Relaxed structures: I4/mcm CoSn2(101) on Fm-3m TiC(100)

3 cells of CoSn2(101) on 8 of TiC(100), with [010] along [011]; the film is strained by −1.7% and −2.7% in the plane and +2.2% along its normal. The learned potential PET-MAD placed the film on the substrate, for up to three pairs of terminations. DFT then relaxed up to 6 Å on each side of the interface, with the rest of the substrate held and the rest of the film rigid, and the same atoms of each slab alone.

The interface (48 C, 18 Co, 36 Sn and 48 Ti atoms), relaxed in r2SCAN+rVV10:
150
Lattice="-6.1178 0 0 -3.0589 -12.2356 0 0 0 38.4" pbc="T T F"
C -6.119 -9.177 7.168
C -3.06 -9.177 7.168
C -6.119 -6.118 7.168
C -3.06 -6.118 7.168
C -6.119 -3.059 7.168
C -3.06 -3.059 7.168
C -3.06 0 7.168
C -0.001 0 7.168
Ti -7.649 -10.706 7.269
Ti -4.59 -10.706 7.269
Ti -7.649 -7.647 7.269
Ti -4.59 -7.647 7.269
Ti -4.59 -4.588 7.269
Ti -1.531 -4.588 7.269
Ti -4.59 -1.529 7.269
Ti -1.531 -1.529 7.269
C -7.649 -10.707 9.341
C -4.59 -10.707 9.341
C -7.649 -7.648 9.341
C -4.59 -7.648 9.341
C -4.59 -4.589 9.341
C -1.531 -4.589 9.341
C -4.59 -1.53 9.341
C -1.531 -1.53 9.341
Ti -6.119 -12.234 9.358
Ti -3.06 -12.234 9.358
Ti -6.119 -9.175 9.358
Ti -3.06 -9.175 9.358
Ti -6.119 -6.116 9.358
Ti -3.06 -6.116 9.358
Ti -6.119 -3.057 9.358
Ti -3.06 -3.057 9.358
Ti -7.648 -10.704 11.502
Ti -4.589 -10.704 11.502
C -6.118 -9.178 11.494
C -3.059 -9.178 11.494
Ti -7.648 -7.645 11.502
Ti -4.589 -7.645 11.502
C -6.118 -6.119 11.494
C -3.059 -6.119 11.494
Ti -4.589 -4.586 11.502
Ti -1.531 -4.586 11.502
C -6.118 -3.06 11.494
C -3.059 -3.06 11.494
Ti -4.589 -1.527 11.502
Ti -1.531 -1.527 11.502
C -3.059 -0.001 11.494
C 0 -0.001 11.494
C -7.653 -10.707 13.656
C -4.594 -10.713 13.661
Ti -6.123 -9.175 13.651
Ti -3.063 -9.174 13.653
C -7.652 -7.649 13.667
C -4.59 -7.644 13.657
Ti -6.115 -6.115 13.654
Ti -3.061 -6.118 13.656
C -4.589 -4.589 13.666
C -1.529 -4.588 13.668
Ti -6.116 -3.061 13.655
Ti -3.058 -3.06 13.653
C -4.59 -1.533 13.666
C -1.532 -1.532 13.666
Ti -3.063 -0.006 13.653
Ti -0.004 -0.005 13.652
Ti -7.663 -10.721 15.776
Ti -4.602 -10.709 15.778
C -6.127 -9.18 15.812
C -3.073 -9.182 15.823
Ti -4.593 -7.651 15.799
Ti -7.652 -7.632 15.789
C -6.121 -6.113 15.822
C -3.056 -6.118 15.84
Ti -4.576 -4.584 15.793
Ti -1.531 -4.592 15.805
C -6.116 -3.061 15.836
C -3.055 -3.062 15.827
Ti -4.595 -1.529 15.809
Ti -1.525 -1.546 15.791
C -3.07 -0.009 15.831
C -0.007 -0.01 15.825
C -7.674 -10.675 17.922
Ti -6.18 -9.191 17.86
Ti -3.059 -9.189 17.88
Ti -6.083 -6.08 17.871
Ti -3.07 -6.13 17.935
Ti -6.085 -3.084 17.911
Ti -3.042 -3.048 17.886
Ti -3.055 -0.019 17.893
Ti -0.043 -0.017 17.9
C -4.609 -10.779 17.961
C -7.683 -7.679 18.004
C -4.593 -7.655 17.968
C -4.601 -4.586 17.992
C -4.589 -1.519 18.05
C -1.55 -1.532 18.009
C -1.523 -4.605 18.063
Co -4.752 -7.973 19.752
Co -4.76 -1.227 19.936
Co -1.67 -4.65 19.952
Sn -7.767 -10.921 20.151
Sn -4.795 -10.415 20.179
Sn -7.023 -7.153 20.207
Sn -0.972 -2.103 20.365
Sn -3.894 -3.425 20.467
Sn -3.678 -6.222 20.954
Sn -2.892 -0.694 22.024
Sn -2.794 -9.007 22.212
Sn -6.033 -4.704 22.179
Co -1.754 -6.594 22.614
Co -4.782 -10.695 22.702
Co -4.764 -2.417 22.682
Sn -5.844 -8.26 22.881
Sn -5.93 -0.111 22.898
Sn -2.818 -4.116 23.166
Sn -6.868 -10.757 24.298
Sn -3.834 -6.701 24.349
Sn -0.703 -2.537 24.371
Co -7.87 -8.302 24.756
Co -4.849 -4.224 24.756
Co -1.748 -0.133 24.798
Sn -6.85 -5.886 25.023
Sn -3.779 -1.742 25.03
Sn -3.784 -9.961 25.062
Sn -5.834 -8.397 26.474
Sn -2.775 -4.319 26.474
Sn -5.834 -0.24 26.474
Co -7.871 -10.021 26.781
Co -4.812 -5.943 26.781
Co -1.753 -1.864 26.781
Sn -5.824 -11.668 27.172
Sn -2.766 -7.59 27.172
Sn -5.824 -3.511 27.172
Sn -3.777 -10.113 28.525
Sn -6.835 -6.034 28.525
Sn -3.776 -1.955 28.525
Co -7.885 -11.754 28.806
Co -4.826 -7.675 28.806
Co -1.767 -3.596 28.806
Sn -6.916 -9.348 29.287
Sn -3.857 -5.27 29.287
Sn -0.798 -1.191 29.287
Sn -6.001 -11.772 30.828
Co -4.746 -9.456 30.758
Sn -2.942 -7.694 30.828
Co -1.688 -5.377 30.758
Sn -6.001 -3.615 30.828
Co -4.746 -1.299 30.758
Sn -3.008 -11.326 31.348
Sn -6.067 -7.247 31.348
Sn -3.008 -3.169 31.348

The strained slab of I4/mcm CoSn2(101) alone (18 Co and 36 Sn atoms), relaxed in r2SCAN+rVV10:
54
Lattice="-6.1178 0 0 -3.0589 -12.2356 0 0 0 25.6" pbc="T T F"
Sn -3.617 -11.129 7.2
Sn -6.677 -7.051 7.2
Sn -3.617 -2.971 7.2
Sn -6.731 -10.642 7.74
Sn -3.673 -6.564 7.739
Sn -6.731 -2.485 7.74
Co -4.898 -8.897 7.766
Co -1.839 -4.819 7.766
Co -4.897 -0.74 7.766
Sn -2.764 -9.019 9.239
Sn -5.824 -4.941 9.239
Sn -2.764 -0.862 9.24
Co -4.847 -10.703 9.746
Co -1.788 -6.624 9.746
Co -4.848 -2.546 9.746
Sn -5.887 -8.263 10.002
Sn -2.828 -4.185 10.001
Sn -5.887 -0.106 10.002
Sn -6.895 -10.789 11.399
Sn -3.836 -6.711 11.399
Sn -0.777 -2.632 11.399
Co -7.899 -8.341 11.765
Co -4.84 -4.262 11.766
Co -1.781 -0.184 11.765
Sn -3.815 -9.975 12.065
Sn -6.874 -5.896 12.065
Sn -3.816 -1.818 12.065
Sn -5.865 -8.429 13.506
Sn -2.806 -4.35 13.506
Sn -5.865 -0.272 13.506
Co -7.902 -10.052 13.813
Co -4.843 -5.974 13.813
Co -1.784 -1.895 13.813
Sn -5.855 -11.7 14.204
Sn -2.796 -7.621 14.204
Sn -5.855 -3.542 14.204
Sn -3.807 -10.144 15.557
Sn -6.866 -6.065 15.557
Sn -3.807 -1.987 15.557
Co -7.916 -11.785 15.838
Co -4.857 -7.706 15.838
Co -1.798 -3.628 15.838
Sn -6.947 -9.38 16.319
Sn -3.888 -5.301 16.319
Sn -0.829 -1.222 16.319
Co -4.777 -9.487 17.79
Co -1.718 -5.408 17.79
Co -4.777 -1.33 17.79
Sn -6.032 -11.803 17.86
Sn -2.973 -7.725 17.86
Sn -6.032 -3.647 17.86
Sn -3.039 -11.357 18.38
Sn -6.098 -7.278 18.38
Sn -3.039 -3.2 18.38
